Relaxed structures from a DFT study of these cases:
- rutile TiO2 with 1 Be for Ti and 2 F for O in 8 formula units; lowest arrangement found, stress-free
- anatase TiO2 with 1 Be for Ti and 2 F for O in 8 formula units; lowest arrangement found, stress-free
- α-PbO2-type TiO2 with 1 Be for Ti and 2 F for O in 8 formula units; lowest arrangement found, stress-free

They can include metastable forms, forms that only their symmetry keeps from distorting, and reference structures, such as a clean host or a free molecule. Many lattices were held, and may come from another functional. Learned potentials proposed many of the starting structures, and made any amorphous part.

A crystal, started in the rutile structure (1 Be, 2 F, 14 O and 7 Ti atoms), loosely relaxed in PBEsol with the lattice free:
24
Lattice="4.5723 4.6605 0.0159 4.6197 -4.7079 0.0015 -4.6072 0.0144 -5.8566" pbc="T T T"
O -3.234 1.382 -5.834
O -1.398 3.148 -5.761
Ti 4.49 -0.114 -5.591
O 1 3.702 -4.492
Ti 2.402 -2.669 -4.408
F 0.968 -0.935 -4.388
O -0.94 0.73 -4.378
Ti 2.164 2.335 -4.38
O 3.663 0.896 -4.339
O 1.283 -3.136 -2.95
F 3.261 -1.655 -2.936
O 1.317 1.418 -2.908
Be 4.257 1.434 -2.931
O 3.378 2.965 -2.913
Ti 0.008 -0.006 -2.757
O 3.642 -3.918 -1.471
O 0.953 -0.942 -1.457
O 3.681 0.894 -1.507
Ti 2.206 -2.41 -1.412
Ti 2.159 2.374 -1.403
O 5.627 -0.981 -1.341
Ti 4.494 -0.076 -0.247
O 3.243 -1.531 -0.068
O 5.96 1.352 0.003

A crystal, started in the rutile structure (1 Be, 2 F, 14 O and 7 Ti atoms), loosely relaxed in PBEsol with the lattice free:
24
Lattice="4.7549 4.6645 0.0214 4.63 -4.541 -0.0295 -4.6872 -0.0944 -5.8213" pbc="T T T"
O 1.408 -3.219 -5.805
F -1.439 -1.348 -5.827
Ti 0.231 0.172 -5.766
O 1.649 1.383 -5.806
Be 0.846 -2.618 -4.377
O 0.786 -1.039 -4.386
O -0.673 0.955 -4.372
O 4.079 1.174 -4.355
O 0.973 3.632 -4.359
Ti 2.4 2.27 -4.27
O 1.401 -3.212 -2.975
Ti -0.141 -0.057 -2.999
Ti 4.694 -0.092 -2.859
O 1.613 1.381 -2.872
O 3.274 3.292 -2.881
O 3.302 -1.215 -2.805
Ti 2.352 -2.33 -1.746
O 3.807 -3.608 -1.487
O 0.961 -0.913 -1.459
O 5.665 -0.848 -1.431
O 3.883 1.023 -1.395
Ti 2.396 2.235 -1.346
Ti 0.178 -0.01 -0.091
F 3.386 3.391 -0.095

A crystal, started in the rutile structure (1 Be, 2 F, 14 O and 7 Ti atoms), loosely relaxed in PBEsol with the lattice free:
24
Lattice="4.6384 4.6154 -0.0025 4.6271 -4.604 0.0059 -4.6349 -0.0003 -5.8555" pbc="T T T"
O 3.211 -1.41 -5.827
Be 0.971 -0.149 -5.848
O 1.46 1.337 -5.85
O -3.182 1.363 -5.833
Ti 4.636 0.043 -5.73
Ti 2.256 -2.237 -4.386
O 0.945 -0.868 -4.433
O 3.723 0.908 -4.403
O 0.902 3.68 -4.393
F -0.953 0.951 -4.265
Ti 2.229 2.251 -4.319
O 3.22 3.209 -2.968
O 1.404 -3.221 -2.926
O 3.222 -1.435 -2.89
Ti -0.005 -0.133 -2.859
O 1.377 1.406 -2.935
Ti 4.621 -0.109 -2.74
O 3.696 0.947 -1.604
O 3.735 -3.73 -1.456
Ti 2.281 -2.435 -1.505
O 0.896 -0.942 -1.484
O 5.604 -0.889 -1.385
Ti 2.405 2.195 -1.425
F 3.136 -1.432 -0.007

A crystal, started in the rutile structure (1 Be, 2 F, 14 O and 7 Ti atoms), loosely relaxed in PBEsol with the lattice free:
24
Lattice="4.5874 4.642 -0.0086 4.6341 -4.6887 0.0047 -4.6083 0.0319 -5.855" pbc="T T T"
O -1.361 -1.468 -5.799
O 1.426 1.372 -5.836
Ti -0.039 -0.071 -5.637
O 1.008 -0.982 -4.506
Ti 2.257 -2.287 -4.372
F 3.673 0.848 -4.397
Ti 2.117 2.388 -4.443
O 0.881 3.756 -4.404
O -0.875 0.943 -4.34
F 3.221 3.074 -2.955
O 1.403 -3.258 -2.925
O 3.282 -1.517 -2.922
Be -0.168 1.044 -2.937
O 1.34 1.469 -2.932
Ti 4.719 -0.118 -2.775
O 3.761 -3.76 -1.525
Ti 2.305 -2.384 -1.461
O 5.572 -0.967 -1.47
O 3.703 0.817 -1.467
Ti 2.325 2.117 -1.404
O 1.015 -1.012 -1.346
Ti -0.001 -0.129 -0.24
O 3.217 3.166 -0.056
O 1.411 1.347 -0.011

A crystal, started in the rutile structure (1 Be, 2 F, 14 O and 7 Ti atoms), loosely relaxed in PBEsol with the lattice free:
24
Lattice="4.7294 4.6333 0.0072 4.6363 -4.5404 0.009 -4.6933 -0.0453 -5.8524" pbc="T T T"
O 3.234 -1.277 -5.822
Ti 4.615 0.077 -5.757
O -3.11 1.304 -5.831
O 1.435 1.41 -5.781
Ti 2.354 -2.296 -4.561
O 0.891 -0.947 -4.381
O -0.633 1.128 -4.355
O 3.991 1.038 -4.342
Be 0.88 2.002 -4.327
O 0.817 3.581 -4.333
Ti 4.832 0.227 -2.974
O 1.556 -3.173 -2.875
F 3.241 -1.257 -2.863
Ti 0.03 -0.109 -2.853
O 1.44 1.396 -2.943
O 3.353 3.385 -2.764
Ti 2.433 2.265 -1.698
O 3.865 0.961 -1.455
O 3.796 -3.543 -1.392
O 0.979 -0.896 -1.418
O 5.632 -0.871 -1.422
Ti 2.271 -2.366 -1.312
F 3.284 -1.222 -0.064
Ti 4.816 -0.013 -0.054

A crystal, started in the rutile structure (BeTi7O14F2), relaxed in PBEsol with the lattice free:
{"group": "Cm", "cell": {"a": 9.19, "b": 11.686, "c": 6.506, "beta": 134.47}, "sites": [["Be", "2a", 0.3623, 0.5, 0.2021], ["F", "4b", 0.0339, 0.3643, 0.7869], ["O", "2a", 0.2346, 0.5, 0.6698], ["O", "2a", 0.2387, 0, 0.6821], ["O", "2a", 0.2507, 0, 0.3048], ["O", "2a", 0.2566, 0.5, 0.3097], ["O", "4b", 0.0515, 0.1256, 0.8041], ["O", "4b", 0.2397, 0.2497, 0.2911], ["O", "4b", 0.2417, 0.2504, 0.6888], ["O", "4b", 0.4377, 0.1269, 0.183], ["O", "4b", 0.4385, 0.3797, 0.1946], ["Ti", "2a", 0.2452, 0, 0.9767], ["Ti", "4b", 0.2302, 0.1276, 0.4639], ["Ti", "4b", 0.254, 0.3795, 0.5136], ["Ti", "4b", 0.257, 0.2491, 0.9998]]}

A crystal, started in the rutile structure (BeTi7O14F2), relaxed in r2SCAN+rVV10 with the lattice free:
{"group": "Cm", "cell": {"a": 9.17, "b": 11.714, "c": 6.483, "beta": 134.45}, "sites": [["Be", "2a", 0.3572, 0.5, 0.1942], ["F", "4b", 0.035, 0.3652, 0.7869], ["O", "2a", 0.2354, 0.5, 0.6712], ["O", "2a", 0.2421, 0, 0.6852], ["O", "2a", 0.2511, 0, 0.3043], ["O", "2a", 0.2543, 0.5, 0.3057], ["O", "4b", 0.0516, 0.1255, 0.8029], ["O", "4b", 0.24, 0.2493, 0.2909], ["O", "4b", 0.2422, 0.2504, 0.6891], ["O", "4b", 0.4385, 0.1272, 0.184], ["O", "4b", 0.4385, 0.3806, 0.1946], ["Ti", "2a", 0.2445, 0, 0.9794], ["Ti", "4b", 0.2303, 0.1272, 0.4665], ["Ti", "4b", 0.2525, 0.3797, 0.5117], ["Ti", "4b", 0.2574, 0.2494, 0.002]]}

A crystal, started in the rutile structure (BeTi7O14F2), relaxed in LDA with the lattice free:
{"group": "Cm", "cell": {"a": 9.096, "b": 11.602, "c": 6.429, "beta": 134.48}, "sites": [["Be", "2a", 0.3544, 0.5, 0.1883], ["F", "4b", 0.0352, 0.365, 0.7866], ["O", "2a", 0.2361, 0.5, 0.6734], ["O", "2a", 0.2425, 0, 0.6852], ["O", "2a", 0.2514, 0, 0.3036], ["O", "2a", 0.2545, 0.5, 0.3058], ["O", "4b", 0.0515, 0.1257, 0.8029], ["O", "4b", 0.2403, 0.2498, 0.2908], ["O", "4b", 0.2428, 0.2498, 0.6895], ["O", "4b", 0.4385, 0.3803, 0.1937], ["O", "4b", 0.4394, 0.1267, 0.1855], ["Ti", "2a", 0.244, 0, 0.9807], ["Ti", "4b", 0.2306, 0.1271, 0.4679], ["Ti", "4b", 0.2516, 0.3795, 0.5107], ["Ti", "4b", 0.257, 0.2491, 0.0025]]}

A crystal, started in the columbite structure (1 Be, 2 F, 14 O and 7 Ti atoms), loosely relaxed in PBEsol with the lattice free:
24
Lattice="0.0631 -0.0207 4.8793 4.5662 5.543 0.0353 -4.5213 5.5057 -0.0816" pbc="T T T"
F -1.141 1.949 0.357
O 3.525 4.834 0.399
O -1.03 4.876 0.354
O -1.181 7.59 0.359
Be -2.614 4.654 0.477
Ti 2.344 3.718 1.233
Ti -0.011 6.405 1.23
Ti 0.066 0.892 1.37
O -3.473 4.863 1.888
O 1.072 4.799 2.049
O 1.282 2.067 2.115
O 1.25 7.463 2.13
O -1 6.093 2.832
O -1.135 8.865 2.779
O 3.592 6.165 2.919
F -1.025 3.291 2.968
Ti 0.08 10.04 3.513
Ti -2.187 7.286 3.631
Ti 2.198 7.437 3.612
Ti 0.151 4.596 3.761
O 1.398 9.002 4.415
O 1.321 3.345 4.529
O -3.276 5.988 4.511
O 1.143 6.127 4.491

A crystal, started in the columbite structure (1 Be, 2 F, 14 O and 7 Ti atoms), relaxed in PBEsol with the lattice free:
24
Lattice="-0.0564 0.0369 4.8921 4.5526 5.5333 -0.0111 -4.5243 5.5098 0.0936" pbc="T T T"
O 3.484 4.943 0.391
O -1.21 2.163 0.476
O -1.231 7.643 0.542
F -1.172 4.957 0.61
Ti 2.225 3.753 1.063
Ti 0.028 0.971 1.228
Ti -2.398 3.671 1.351
Ti -0.01 6.389 1.503
O 0.965 4.808 2.019
O 1.214 7.685 2.143
O 1.081 2.277 2.153
O -3.521 4.918 2.17
O -1.225 3.39 2.885
O 3.484 6.238 2.874
O -1.09 6.329 2.909
O -1.239 9.008 2.922
Be 0.371 3.628 3.004
Ti 2.399 7.493 3.709
Ti -0.094 10.125 3.74
Ti -2.247 7.368 3.861
O 1.201 3.465 4.416
F 1.057 6.393 4.642
O 1.215 9.032 4.58
O -3.536 6.242 4.653

A crystal, started in the columbite structure (1 Be, 2 F, 14 O and 7 Ti atoms), loosely relaxed in r2SCAN+rVV10 with the lattice free:
24
Lattice="-0.0557 0.0345 4.8914 4.5435 5.5219 -0.0131 -4.5238 5.5055 0.0902" pbc="T T T"
O 3.474 4.936 0.388
O -1.208 2.165 0.472
O -1.229 7.635 0.531
F -1.164 4.949 0.588
Ti 2.211 3.752 1.067
Ti 0.028 0.975 1.228
Ti -2.394 3.674 1.347
Ti -0.022 6.386 1.495
O 0.963 4.806 2.028
O 1.205 7.675 2.14
O 1.083 2.273 2.15
O -3.515 4.917 2.168
O -1.224 3.389 2.885
O 3.47 6.22 2.867
O -1.098 6.298 2.903
O -1.239 8.986 2.917
Be 0.358 3.648 3.024
Ti 2.389 7.475 3.705
Ti -0.098 10.108 3.737
Ti -2.244 7.354 3.848
O 1.189 3.455 4.42
O -3.532 6.229 4.649
F 1.052 6.361 4.636
O 1.202 9.006 4.578

A crystal, started in the columbite structure (1 Be, 2 F, 14 O and 7 Ti atoms), loosely relaxed in LDA with the lattice free:
24
Lattice="-0.0546 0.0365 4.8503 4.508 5.4711 -0.0098 -4.4869 5.4537 0.0914" pbc="T T T"
O 3.449 4.895 0.391
O -1.202 2.15 0.475
O -1.223 7.562 0.54
F -1.154 4.908 0.588
Ti 2.199 3.705 1.063
Ti 0.027 0.953 1.217
Ti -2.362 3.635 1.336
Ti -0.013 6.322 1.481
O 0.955 4.761 2.011
O 1.07 2.255 2.138
O -3.488 4.872 2.149
O 1.197 7.607 2.123
O 3.445 6.168 2.847
O -1.213 3.362 2.861
O -1.086 6.243 2.886
O -1.236 8.904 2.898
Be 0.365 3.598 2.991
Ti 2.362 7.412 3.681
Ti -0.092 10.023 3.711
Ti -2.225 7.291 3.816
O 1.181 3.431 4.384
O 1.199 8.926 4.535
O -3.507 6.169 4.604
F 1.04 6.312 4.604
